Relaxed structures from a DFT study of these cases:
- a Si dangling bond (backed by three Si, a model of the Pb1 centre) with added O near the interface of SiO2 on Si(001)
- a Si dangling bond (backed by three Si, a model of the Pb1 centre) near the interface of SiO2 on Si(001)

They can include metastable forms and reference structures, such as a clean host or a free molecule. Learned potentials proposed many of the starting structures, and made any amorphous part.

A periodic cell (H5O87Si166, charge -1), relaxed in r2SCAN:
258
Lattice="12.1738 0 0 0 12.1738 0 -0.3008 0.1299 29.8115" pbc="T T T"
O 0.954 8.326 0.035
O 5.976 6.069 0.109
Si 9.265 11.217 0.116
O 3.811 1.403 0.229
Si 2.461 8.943 0.413
Si 2.27 0.923 0.545
O 10.362 10.075 0.487
Si 6.943 10.559 0.484
Si 4.489 5.555 0.643
Si 5.306 1.894 0.716
Si 11.906 3.909 0.742
Si 7.453 6.648 0.682
Si 11.71 7.687 0.651
Si 9.557 3.273 0.89
O 9.832 0.278 1.011
Si 2.328 10.98 1.684
Si 3.517 7.338 1.835
Si 6.118 0.056 1.945
Si 7.167 8.635 1.911
Si 10.872 9.442 1.927
Si 1.113 2.429 1.955
Si 8.41 4.97 2.02
Si 12.09 5.87 1.993
Si 4.826 3.73 2.064
Si 9.642 1.374 2.207
Si 5.33 8.005 3.244
Si 0.502 10.421 3.154
Si 4.173 11.57 3.155
Si 2.921 3.14 3.315
Si 1.759 6.639 3.262
Si 9.003 9.098 3.326
Si 7.791 0.694 3.447
Si 11.565 1.775 3.44
Si 6.642 4.29 3.408
Si 10.233 5.553 3.389
Si 1.114 8.553 4.539
Si 3.534 1.219 4.569
Si 5.982 6.179 4.646
Si 4.742 9.802 4.628
Si 10.865 3.675 4.691
Si 2.358 4.915 4.725
Si 8.432 10.966 4.674
Si 12.117 12.109 4.722
Si 7.202 2.491 4.794
Si 9.636 7.351 4.754
Si 1.767 0.614 6.023
Si 5.325 1.838 6.022
Si 0.511 4.303 6.045
Si 4.194 5.526 6.044
Si 11.51 7.971 6.014
Si 2.921 9.158 5.972
Si 6.584 10.37 6.013
Si 10.252 11.557 6.049
Si 9.057 3.078 6.087
Si 7.792 6.737 6.061
Si 9.662 1.23 7.401
Si 1.131 2.456 7.375
Si 4.767 3.675 7.388
Si 8.424 4.909 7.42
Si 12.092 6.137 7.389
Si 3.557 7.355 7.379
Si 7.196 8.562 7.411
Si 10.872 9.756 7.419
Si 2.348 10.967 7.382
Si 5.977 12.197 7.381
Si 7.814 0.639 8.737
Si 2.947 3.078 8.745
Si 1.744 6.726 8.749
Si 4.163 11.575 8.75
Si 11.484 1.859 8.751
Si 6.592 4.273 8.762
Si 10.265 5.527 8.754
Si 5.38 7.94 8.769
Si 9.035 9.146 8.774
Si 0.522 10.394 8.761
Si -0.083 0.054 10.122
Si 3.552 1.246 10.097
Si 7.226 2.46 10.118
Si 10.889 3.696 10.112
Si 2.364 4.9 10.116
Si 5.979 6.095 10.136
Si 9.631 7.309 10.141
Si 1.116 8.549 10.097
Si 4.777 9.767 10.12
Si 8.428 10.999 10.105
Si 2.941 9.138 11.448
Si 1.738 0.661 11.489
Si 5.384 1.846 11.451
Si 9.055 3.104 11.472
Si 0.56 4.278 11.479
Si 4.162 5.496 11.525
Si 7.808 6.68 11.513
Si 11.472 7.928 11.466
Si 6.603 10.396 11.466
Si 10.251 11.626 11.462
Si 9.674 1.299 12.828
Si -0.04 6.103 12.818
Si 7.181 8.55 12.795
Si 10.827 9.769 12.778
Si 2.326 10.961 12.777
Si 5.989 12.224 12.834
Si 1.18 2.484 12.9
Si 4.801 3.639 12.855
Si 8.439 4.866 12.925
Si 3.525 7.349 12.861
Si 8.984 9.197 14.128
Si 0.495 10.326 14.102
Si 4.135 11.552 14.141
Si 7.823 0.748 14.167
Si 11.49 1.903 14.222
Si 10.351 5.511 14.196
Si 5.367 7.979 14.175
Si 3.046 3.012 14.295
Si 6.573 4.226 14.287
Si 1.731 6.698 14.26
Si 9.717 7.402 15.447
Si 8.365 11.067 15.445
Si -0.103 12.156 15.433
Si 5.973 6.165 15.5
Si 3.588 1.102 15.639
Si 10.921 3.712 15.649
Si 2.503 4.892 15.61
Si 1.048 8.546 15.573
Si 4.77 9.783 15.563
Si 7.148 2.393 15.757
Si 7.94 6.591 16.663
Si 10.274 11.44 16.733
Si 1.774 0.106 16.822
Si 2.828 9.354 16.836
Si 6.438 10.928 16.789
Si 8.886 3.554 16.9
Si 0.684 4.324 16.937
Si 11.247 8.464 16.9
Si 5.538 1.049 17.01
Si 4.304 5.575 17.029
O 8.286 5.064 17.146
O 10.726 9.959 17.271
O 2.318 10.823 17.34
O 0.4 5.784 17.604
H 4.794 4.351 17.732
H 10.027 0.151 17.903
O 7.844 7.626 17.923
O 1.27 0.772 18.221
O 1.05 3.358 18.206
O 3.068 8.426 18.181
O 6.887 10.163 18.187
O 9.23 3.103 18.44
O 11.346 7.846 18.411
Si 4.146 7.302 18.67
Si 11.712 6.344 18.849
Si 7.032 8.68 18.83
O 10.37 5.469 18.987
O 5.538 8.08 18.981
Si 1.597 2.102 19.062
Si 4.618 1.349 19.215
O 3.209 2.198 19.249
Si 9.676 4.149 19.606
O 4.333 12.024 19.811
O 3.719 6.709 20.144
O 5.64 2.134 20.2
O 0.423 6.317 20.179
O 7.849 8.823 20.212
O 0.807 1.99 20.47
O 10.782 3.423 20.493
O 8.412 4.638 20.455
H 2.138 11.015 20.59
O 6.076 5.711 20.796
O 8.019 1.476 21.091
H 2.42 7.958 21.096
O 8.741 11.154 21.13
Si 3.469 11.389 21.059
O 10.61 0.886 21.153
Si 11.555 2.212 21.201
Si 4.716 6.352 21.399
Si 6.566 2.027 21.525
Si 7.275 4.925 21.542
Si 8.136 9.71 21.538
Si 9.13 0.448 21.667
Si 0.544 6.943 21.663
O 1.713 8.052 21.743
O 4.213 10.09 21.67
O 11.319 7.645 22.045
O 6.736 3.516 22.135
O 3.361 0.343 22.216
O 5.088 7.705 22.183
O 4.016 5.244 22.336
O 6.729 9.843 22.307
O 9.204 9.036 22.522
O 5.875 1.065 22.639
O 0.8 5.684 22.643
Si 5.248 9.263 22.587
O 11.797 2.68 22.727
O 7.775 5.846 22.776
Si 4.35 1.129 23.221
O 3.912 2.679 23.153
O 9.966 4.579 23.201
Si 10.404 8.238 23.226
O 9.05 0.534 23.28
Si 3.884 4.22 23.588
Si 11.008 3.531 23.86
Si 8.955 5.656 23.872
O 9.75 7.039 24.105
Si 1.093 5.319 24.184
O 11.314 9.148 24.212
O 4.994 9.423 24.18
O 2.456 4.48 24.283
O 11.342 0.262 24.441
Si 9.883 0.938 24.603
O 4.268 0.458 24.693
O 10.112 2.531 24.749
O -0.093 4.356 24.742
O 5.048 4.482 24.686
O 1.185 6.681 25.024
O 1.732 11.982 24.983
O 4.828 7.025 25.063
O 8.391 5.114 25.274
Si 5.448 8.478 25.429
O 7.077 8.463 25.57
Si 0.248 12.162 25.604
Si 4.951 5.618 25.843
Si 11.192 9.377 25.827
Si 3.123 12.264 25.788
O 9.132 0.449 25.915
O 9.599 9.393 26.066
O -0.247 10.761 26.286
Si 1.16 7.403 26.475
O 2.295 8.547 26.492
O 0.338 1.325 26.558
O 11.893 8.142 26.623
Si 8.073 9.264 26.586
O 2.932 1.392 26.744
O 6.278 5.764 26.739
O 7.479 10.762 26.686
O 3.365 10.994 26.738
Si 7.744 5.088 26.754
O 3.677 5.267 26.75
O 4.832 8.9 26.854
O 7.438 3.574 27.198
Si 8.273 12.083 27.162
Si 3.384 9.474 27.285
Si 1.577 1.932 27.459
O 1.764 3.557 27.603
O 1.399 6.222 27.583
O 7.28 1.055 27.694
Si 2.486 5.018 27.806
O 8.726 5.89 27.764
O 8.181 8.488 27.997
Si 7.286 2.504 28.395
O 9.279 11.692 28.361
Si 8.725 7.178 28.791
O 2.975 9.333 28.839
O 1.276 1.223 28.886
H -0.158 4.28 29.147
O 5.692 10.53 29.071
O 5.909 2.582 29.258
O 8.573 2.789 29.331
O 3.169 5.16 29.268
O 10.259 7.426 29.33

A periodic cell (H5O87Si166, charge -1), relaxed in r2SCAN:
258
Lattice="12.1738 0 0 0 12.1738 0 -0.3008 0.1299 29.8115" pbc="T T T"
O 1.002 8.376 0
Si 9.196 11.199 0.048
O 5.959 6.079 0.082
O 3.809 1.378 0.224
Si 2.503 8.987 0.409
Si 2.256 0.925 0.547
O 10.225 10.034 0.484
Si 6.87 10.55 0.469
Si 4.467 5.571 0.62
Si 7.449 6.629 0.637
Si 11.752 7.717 0.581
Si 5.299 1.902 0.679
Si 11.891 3.918 0.713
Si 9.547 3.266 0.858
O 9.674 0.237 1.005
Si 2.293 10.993 1.702
Si 3.499 7.345 1.829
Si 6.072 0.059 1.923
Si 1.095 2.442 1.937
Si 12.084 5.894 1.944
Si 7.128 8.612 1.865
Si 10.846 9.43 1.892
Si 4.816 3.739 2.031
Si 8.394 4.96 1.996
Si 9.597 1.367 2.183
Si 0.459 10.43 3.14
Si 1.738 6.642 3.244
Si 5.302 8.008 3.232
Si 4.138 11.569 3.158
Si 2.91 3.146 3.292
Si 10.224 5.562 3.345
Si 8.976 9.099 3.293
Si 7.763 0.68 3.434
Si 11.54 1.762 3.402
Si 6.625 4.286 3.386
Si 1.082 8.555 4.516
Si 3.515 1.231 4.56
Si 10.843 3.673 4.649
Si 5.967 6.176 4.628
Si 4.724 9.802 4.622
Si 2.339 4.917 4.704
Si 9.598 7.342 4.724
Si 8.412 10.957 4.661
Si 12.088 12.114 4.71
Si 7.166 2.484 4.775
Si 1.744 0.615 6.006
Si 5.3 1.841 6.018
Si 0.488 4.296 6.016
Si 4.173 5.529 6.025
Si 7.769 6.73 6.049
Si 11.476 7.973 5.987
Si 2.892 9.158 5.954
Si 6.564 10.368 6.005
Si 10.23 11.557 6.038
Si 9.037 3.072 6.054
Si 9.641 1.232 7.385
Si 1.11 2.458 7.358
Si 4.747 3.682 7.377
Si 8.403 4.898 7.399
Si 12.065 6.133 7.36
Si 3.535 7.356 7.362
Si 7.178 8.557 7.4
Si 10.85 9.752 7.404
Si 2.328 10.969 7.366
Si 5.959 12.198 7.371
Si 7.797 0.641 8.726
Si 11.465 1.857 8.736
Si 2.926 3.08 8.731
Si 6.575 4.272 8.75
Si 10.245 5.52 8.735
Si 1.719 6.724 8.727
Si 0.503 10.392 8.745
Si 4.144 11.575 8.737
Si 5.358 7.939 8.756
Si 9.017 9.143 8.763
Si -0.099 0.052 10.109
Si 3.536 1.248 10.084
Si 7.209 2.46 10.109
Si 10.873 3.694 10.1
Si 2.343 4.902 10.102
Si 5.963 6.095 10.124
Si 9.614 7.303 10.127
Si 1.099 8.546 10.081
Si 4.76 9.767 10.107
Si 8.413 10.998 10.092
Si 5.368 1.846 11.441
Si 2.925 9.137 11.435
Si 1.723 0.659 11.477
Si 9.04 3.104 11.463
Si 0.544 4.276 11.469
Si 4.145 5.495 11.511
Si 7.793 6.677 11.503
Si 11.457 7.925 11.451
Si 6.588 10.394 11.454
Si 10.237 11.626 11.452
Si 9.662 1.299 12.82
Si 4.788 3.64 12.846
Si -0.055 6.101 12.808
Si 3.514 7.349 12.848
Si 7.169 8.548 12.784
Si 10.815 9.767 12.766
Si 2.316 10.961 12.768
Si 5.977 12.222 12.822
Si 1.169 2.482 12.891
Si 8.424 4.864 12.92
Si 8.974 9.194 14.117
Si 0.484 10.326 14.093
Si 4.129 11.548 14.134
Si 7.81 0.747 14.157
Si 11.48 1.902 14.215
Si 10.338 5.508 14.19
Si 1.72 6.698 14.245
Si 5.356 7.976 14.166
Si 3.037 3.009 14.287
Si 6.557 4.226 14.285
Si 9.706 7.401 15.439
Si 8.359 11.066 15.431
Si -0.107 12.156 15.428
Si 5.961 6.168 15.501
Si 3.592 1.099 15.633
Si 10.915 3.712 15.646
Si 2.499 4.897 15.596
Si 1.039 8.545 15.561
Si 4.766 9.779 15.557
Si 7.133 2.386 15.753
Si 7.932 6.595 16.663
Si 10.268 11.437 16.723
Si 1.78 0.105 16.81
Si 2.822 9.345 16.827
Si 6.44 10.921 16.785
Si 8.874 3.551 16.889
Si 0.687 4.328 16.929
Si 11.24 8.458 16.892
Si 5.533 1.037 17.024
Si 4.291 5.575 17.03
O 8.271 5.06 17.125
O 10.719 9.955 17.256
O 2.315 10.817 17.323
O 0.404 5.785 17.598
H 4.782 4.341 17.715
H 10.017 0.148 17.892
O 7.852 7.62 17.929
O 1.3 0.778 18.21
O 1.085 3.358 18.181
O 3.055 8.414 18.168
O 6.906 10.16 18.177
O 9.209 3.098 18.427
O 11.341 7.841 18.399
Si 4.14 7.304 18.675
Si 11.707 6.339 18.846
Si 7.033 8.679 18.832
O 10.362 5.461 18.95
O 5.533 8.091 18.94
Si 1.628 2.109 19.051
Si 4.634 1.336 19.251
O 3.239 2.209 19.252
Si 9.673 4.147 19.588
O 4.317 12.032 19.871
O 5.689 2.101 20.216
O 0.404 6.304 20.179
O 3.74 6.74 20.163
O 7.816 8.812 20.23
O 0.828 1.997 20.447
O 8.415 4.642 20.44
O 10.794 3.416 20.45
H 2.139 11.047 20.706
O 6.095 5.754 20.807
O 10.632 0.861 21.059
H 2.441 7.892 21.097
O 8.72 11.141 21.096
O 8.067 1.486 21.167
Si 11.561 2.198 21.155
Si 3.483 11.409 21.151
Si 4.732 6.379 21.427
Si 7.289 4.944 21.538
Si 9.181 0.41 21.645
Si 6.6 2.032 21.559
Si 8.136 9.698 21.556
Si 0.552 6.913 21.676
O 1.728 8.017 21.731
O 4.242 10.109 21.73
O 6.743 3.538 22.128
O 11.343 7.638 22.063
O 5.086 7.718 22.245
O 3.401 0.359 22.314
O 4.029 5.25 22.33
O 6.75 9.828 22.365
O 9.236 9.035 22.507
O 0.802 5.633 22.626
O 5.914 1.088 22.687
O 11.782 2.645 22.684
Si 5.259 9.275 22.664
O 7.812 5.857 22.764
O 3.961 2.713 23.202
O 9.975 4.551 23.219
Si 10.431 8.245 23.241
O 9.228 0.413 23.257
Si 4.398 1.167 23.297
Si 3.904 4.263 23.614
Si 11.033 3.495 23.845
Si 8.982 5.656 23.87
O 9.769 7.038 24.107
Si 1.09 5.324 24.193
O 11.315 9.174 24.223
O 2.478 4.514 24.303
O 4.995 9.463 24.253
O 11.548 0.24 24.445
Si 10.055 0.855 24.57
O 10.168 2.459 24.726
O -0.057 4.291 24.723
O 5.076 4.574 24.69
O 4.349 0.534 24.784
O 1.105 6.681 25.001
O 4.77 7.092 25.204
O 8.39 5.12 25.265
O 1.915 11.814 25.295
Si 5.43 8.527 25.517
O 7.088 8.459 25.527
Si 0.366 12.094 25.691
O 9.261 0.345 25.862
Si 4.934 5.653 25.9
Si 11.229 9.345 25.856
Si 3.307 0.147 25.975
O 9.618 9.365 26.08
O 11.89 10.757 26.346
Si 1.271 7.484 26.449
O 2.412 8.519 26.492
Si 8.088 9.236 26.545
O 0.39 1.313 26.57
O -0.265 8.119 26.634
Si 7.744 5.103 26.739
O 7.497 10.748 26.701
O 2.985 1.508 26.807
O 3.709 5.174 26.809
O 6.289 5.79 26.768
O 5.085 8.996 27.017
O 3.893 11.291 27.061
Si 8.346 12.067 27.088
O 7.435 3.583 27.178
Si 1.585 1.965 27.484
O 1.368 6.2 27.541
O 7.346 1.05 27.602
O 1.713 3.574 27.672
Si 2.447 5.043 27.806
O 8.743 5.886 27.754
O 8.143 8.488 27.99
Si 4.337 10.041 27.983
Si 7.306 2.485 28.34
O 9.301 11.693 28.338
Si 8.741 7.183 28.757
O 1.268 1.209 28.895
O 3.164 9.479 28.963
O 5.509 10.54 29.038
H -0.19 4.275 29.114
O 5.925 2.507 29.211
O 8.578 2.77 29.299
O 3.121 5.18 29.291
O 10.27 7.454 29.295

A periodic cell (H5O87Si166, charge +1, net moment 2 μB), relaxed in r2SCAN:
258
Lattice="12.1738 0 0 0 12.1738 0 -0.3008 0.1299 29.8115" pbc="T T T"
O 0.977 8.313 -0.002
Si 9.512 11.193 0.029
O 5.974 6.058 0.094
O 3.774 1.488 0.191
Si 7.357 10.213 0.348
Si 2.458 8.975 0.384
O 10.667 10.144 0.441
Si 2.248 0.964 0.519
Si 4.465 5.603 0.617
Si 11.742 7.656 0.623
Si 5.231 2.063 0.698
Si 11.905 3.911 0.729
Si 7.482 6.553 0.657
O 6.257 11.385 0.674
O 9.842 0.3 0.947
Si 9.566 3.272 0.895
Si 2.317 11.011 1.678
Si 3.518 7.381 1.819
Si 5.97 0.233 1.94
Si 7.253 8.499 1.936
Si 10.972 9.434 1.917
Si 1.098 2.442 1.959
Si 8.42 4.931 2.044
Si 12.112 5.86 1.997
Si 4.774 3.833 2.096
Si 9.651 1.359 2.179
Si 5.336 8.014 3.227
Si 0.544 10.408 3.181
Si 4.127 11.585 3.183
Si 2.898 3.15 3.326
Si 1.777 6.646 3.256
Si 9.076 9.088 3.295
Si 7.79 0.647 3.385
Si 11.561 1.76 3.435
Si 6.636 4.282 3.413
Si 10.25 5.548 3.389
Si 3.524 1.238 4.596
Si 5.995 6.184 4.646
Si 1.146 8.545 4.564
Si 4.759 9.808 4.625
Si 8.44 10.939 4.647
Si 10.869 3.662 4.69
Si 2.354 4.923 4.737
Si 12.123 12.105 4.728
Si 7.194 2.449 4.761
Si 9.675 7.35 4.756
Si 1.761 0.613 6.037
Si 5.332 1.831 6.025
Si 0.508 4.302 6.05
Si 4.204 5.527 6.042
Si 7.812 6.744 6.05
Si 11.535 7.965 6.027
Si 2.948 9.151 5.981
Si 6.6 10.364 6.005
Si 10.25 11.548 6.035
Si 9.049 3.059 6.063
Si 9.662 1.222 7.393
Si 1.132 2.457 7.383
Si 4.779 3.673 7.387
Si 8.424 4.899 7.4
Si 12.097 6.13 7.402
Si 3.571 7.347 7.39
Si 7.205 8.558 7.411
Si 10.877 9.754 7.417
Si 2.361 10.963 7.386
Si 5.987 12.189 7.38
Si 7.819 0.635 8.735
Si 11.481 1.855 8.747
Si 2.956 3.074 8.743
Si 10.262 5.514 8.747
Si 6.602 4.273 8.758
Si 1.753 6.718 8.753
Si 5.392 7.934 8.773
Si 9.041 9.143 8.772
Si 0.527 10.391 8.757
Si 4.173 11.571 8.751
Si -0.078 0.05 10.117
Si 3.561 1.242 10.097
Si 7.23 2.458 10.116
Si 10.888 3.689 10.111
Si 2.37 4.893 10.117
Si 5.986 6.089 10.137
Si 9.629 7.3 10.133
Si 1.12 8.544 10.092
Si 4.784 9.762 10.12
Si 8.433 10.995 10.103
Si 5.39 1.845 11.45
Si 2.943 9.133 11.445
Si 1.741 0.658 11.483
Si 9.057 3.1 11.472
Si 0.563 4.271 11.474
Si 4.17 5.489 11.524
Si 7.813 6.676 11.514
Si 11.473 7.921 11.456
Si 6.606 10.395 11.467
Si 10.253 11.625 11.457
Si 9.676 1.294 12.826
Si -0.038 6.098 12.809
Si 7.182 8.546 12.791
Si 10.827 9.762 12.764
Si 2.329 10.958 12.77
Si 5.993 12.223 12.833
Si 1.182 2.479 12.896
Si 4.804 3.634 12.856
Si 8.44 4.861 12.923
Si 3.529 7.342 12.854
Si 8.986 9.197 14.126
Si 0.491 10.322 14.094
Si 4.134 11.55 14.137
Si 7.824 0.746 14.167
Si 11.491 1.901 14.215
Si 10.354 5.507 14.192
Si 5.368 7.976 14.176
Si 3.047 3.007 14.292
Si 6.577 4.222 14.288
Si 1.733 6.69 14.256
Si 9.718 7.399 15.435
Si 8.362 11.063 15.441
Si -0.107 12.152 15.421
Si 5.971 6.16 15.498
Si 3.587 1.097 15.635
Si 10.921 3.709 15.643
Si 2.504 4.886 15.607
Si 1.044 8.541 15.557
Si 4.768 9.782 15.556
Si 7.147 2.389 15.757
Si 7.941 6.59 16.665
Si 10.273 11.441 16.73
Si 1.766 0.104 16.815
Si 2.822 9.35 16.831
Si 6.435 10.928 16.791
Si 8.889 3.551 16.899
Si 0.679 4.325 16.935
Si 11.245 8.462 16.901
Si 5.534 1.049 17.009
Si 4.303 5.568 17.03
O 8.289 5.063 17.134
O 10.731 9.959 17.258
O 2.312 10.819 17.327
O 0.4 5.789 17.591
H 4.793 4.338 17.723
H 10.028 0.154 17.898
O 7.845 7.626 17.918
O 1.25 0.77 18.205
O 1.03 3.356 18.201
O 3.058 8.417 18.168
O 6.886 10.16 18.182
O 9.235 3.101 18.435
O 11.344 7.844 18.406
Si 4.136 7.297 18.668
Si 11.715 6.342 18.846
Si 7.024 8.676 18.828
O 10.376 5.464 18.979
O 5.53 8.077 18.96
Si 1.576 2.097 19.055
Si 4.6 1.352 19.209
O 3.188 2.194 19.23
Si 9.673 4.151 19.604
O 4.324 12.023 19.797
O 3.71 6.717 20.144
O 5.608 2.151 20.193
O 0.431 6.319 20.172
O 7.824 8.81 20.218
O 8.399 4.649 20.433
O 0.787 1.981 20.461
O 10.767 3.425 20.506
H 2.134 11.003 20.581
O 6.062 5.719 20.797
O 7.991 1.47 21.042
Si 3.461 11.391 21.048
O 10.584 0.874 21.117
H 2.404 7.967 21.113
O 8.714 11.144 21.116
Si 11.533 2.196 21.191
Si 4.702 6.357 21.401
Si 6.551 2.032 21.505
Si 7.267 4.927 21.527
Si 8.123 9.7 21.54
Si 9.101 0.446 21.626
Si 0.541 6.921 21.666
O 4.215 10.103 21.674
O 1.712 8.025 21.779
O 6.735 3.516 22.122
O 11.313 7.614 22.052
O 3.345 0.358 22.194
O 5.066 7.705 22.201
O 3.999 5.249 22.337
O 6.727 9.825 22.333
O 9.206 9.032 22.513
O 5.863 1.071 22.625
O 0.787 5.647 22.634
Si 5.236 9.264 22.591
O 11.766 2.633 22.73
O 7.774 5.843 22.764
O 9.008 0.556 23.239
Si 4.337 1.139 23.198
O 3.903 2.689 23.162
O 9.971 4.573 23.193
Si 10.395 8.224 23.219
Si 3.876 4.231 23.59
Si 10.992 3.506 23.854
Si 8.954 5.646 23.856
O 9.732 7.036 24.112
Si 1.074 5.292 24.175
O 11.303 9.136 24.21
O 4.968 9.43 24.189
O 2.457 4.492 24.306
O 11.257 0.227 24.465
Si 9.813 0.941 24.577
O 4.24 0.456 24.671
O -0.096 4.314 24.739
O 5.046 4.506 24.685
O 10.079 2.524 24.754
O 1.68 12.019 24.933
O 1.131 6.662 25.016
O 4.818 7.048 25.143
O 8.387 5.09 25.255
Si 5.431 8.512 25.447
O 7.059 8.509 25.588
Si 0.205 12.164 25.589
Si 3.07 12.284 25.737
Si 11.187 9.38 25.816
O 8.983 0.454 25.853
Si 4.955 5.613 25.864
O 9.591 9.446 26.066
O -0.229 10.748 26.285
O 0.296 1.326 26.549
Si 1.111 7.374 26.463
O 2.259 8.515 26.493
O 11.858 8.136 26.631
Si 8.088 9.246 26.605
O 2.895 1.395 26.721
Si 7.751 5.021 26.729
O 3.285 11.007 26.701
O 3.683 5.253 26.778
O 6.293 5.718 26.757
O 4.814 8.986 26.873
O 7.474 10.723 26.885
O 7.442 3.493 27.147
Si 3.314 9.486 27.233
Si 8.305 12.081 27.189
Si 1.541 1.933 27.437
O 1.742 3.552 27.612
O 1.374 6.207 27.578
O 7.306 0.99 27.843
Si 2.468 5.01 27.8
O 8.75 5.784 27.766
O 8.218 8.389 27.97
O 9.448 11.728 28.286
Si 7.282 2.501 28.407
Si 8.757 7.081 28.767
O 3.01 9.402 28.829
O 1.242 1.218 28.87
H -0.159 4.272 29.134
O 5.89 2.64 29.247
O 8.558 2.841 29.335
O 3.138 5.17 29.277
O 10.274 7.383 29.328
